Relaxed surfaces of BaZnLi4 (Pmmm)

Miller indices refer to the conventional cell with roughly a = 6.2 Å, b = 10.6 Å, c = 4.7 Å. A slab's termination, or an adsorbate's site, needn't be the most stable one. Unless it was free, the lattice is the bulk crystal's, which may come from another functional.

A (010) slab (2 Ba, 8 Li and 2 Zn atoms), relaxed in r2SCAN with the first 5 atoms held:
12
Lattice="4.7508 0 0 0 6.0972 0 0 0 24.602" pbc="T T F"
Li 2.375 1.624 10.672
Li 2.375 4.473 10.672
Zn 0 3.049 11.411
Ba 0 0 13.259
Li 2.375 3.049 13.259
Li 2.375 0 8.024
Ba 0 3.049 8.026
Li 0 0 9.873
Zn 0 3.049 14.967
Li 2.375 1.64 15.794
Li 2.375 4.457 15.794
Li 0 0 16.811

A (010) slab with N added as an adsorbate (4 Ba, 16 Li, 1 N and 4 Zn atoms), relaxed in r2SCAN with the first 14 atoms held:
25
Lattice="4.7508 6.0972 0 -4.7508 6.0972 0 0 0 24.602" pbc="T T F"
Li 0 0 6.541
Li 0 6.097 6.541
Li -2.375 4.457 7.558
Li 2.375 4.457 7.558
Li -2.375 7.738 7.558
Li 2.375 7.738 7.558
Zn 0 3.049 8.385
Zn 0 9.146 8.385
Ba 0 0 10.093
Li -2.375 3.049 10.093
Li 2.375 3.049 10.093
Ba 0 6.097 10.093
Zn 0 3.049 11.941
Zn 0 9.146 11.941
Li -2.26 4.44 12.732
Li 2.26 4.44 12.732
Li -2.26 7.755 12.732
Li 2.26 7.755 12.732
Li 0 0 13.462
Li 0 6.097 13.857
Li -2.822 6.097 15.341
Li 2.822 6.097 15.341
N 0 0 15.382
Ba 0 2.512 15.544
Ba 0 9.682 15.544

A (010) slab with N added as an adsorbate (4 Ba, 16 Li, 1 N and 4 Zn atoms), relaxed in r2SCAN with the first 16 atoms held:
25
Lattice="4.7508 6.0972 0 -4.7508 6.0972 0 0 0 24.602" pbc="T T F"
Ba 0 3.049 6.776
Li -2.375 6.097 6.774
Li 2.375 6.097 6.774
Ba 0 9.146 6.776
Li 0 0 8.623
Li 0 6.097 8.623
Li -2.375 4.473 9.422
Li 2.375 4.473 9.422
Li -2.375 7.721 9.422
Li 2.375 7.721 9.422
Zn 0 3.049 10.161
Zn 0 9.146 10.161
Ba 0 0 12.009
Li -2.375 3.049 12.009
Li 2.375 3.049 12.009
Ba 0 6.097 12.009
Zn -0.012 3.049 13.114
Zn 0.044 9.146 13.12
N 1.26 3.049 14.538
Li 2.738 4.315 14.6
Li -2.013 7.88 14.6
Li -2.96 4.522 14.671
Li 1.79 7.672 14.671
Li 0.192 1.637 15.343
Li 0.192 4.461 15.343

A (010) slab (4 Ba, 16 Li and 4 Zn atoms), relaxed in r2SCAN with the first 14 atoms held:
24
Lattice="4.7508 6.0972 0 -4.7508 6.0972 0 0 0 24.602" pbc="T T F"
Li 0 0 6.541
Li 0 6.097 6.541
Li -2.375 4.457 7.558
Li 2.375 4.457 7.558
Li -2.375 7.738 7.558
Li 2.375 7.738 7.558
Zn 0 3.049 8.385
Zn 0 9.146 8.385
Ba 0 0 10.093
Li -2.375 3.049 10.093
Li 2.375 3.049 10.093
Ba 0 6.097 10.093
Zn 0 3.049 11.941
Zn 0 9.146 11.941
Li -2.377 4.456 12.722
Li 2.377 4.456 12.722
Li -2.377 7.738 12.722
Li 2.377 7.738 12.722
Li 0 0 13.49
Li 0 6.097 13.489
Ba 0 3.041 15.346
Ba 0 9.153 15.346
Li -2.366 6.097 15.354
Li 2.366 6.097 15.354
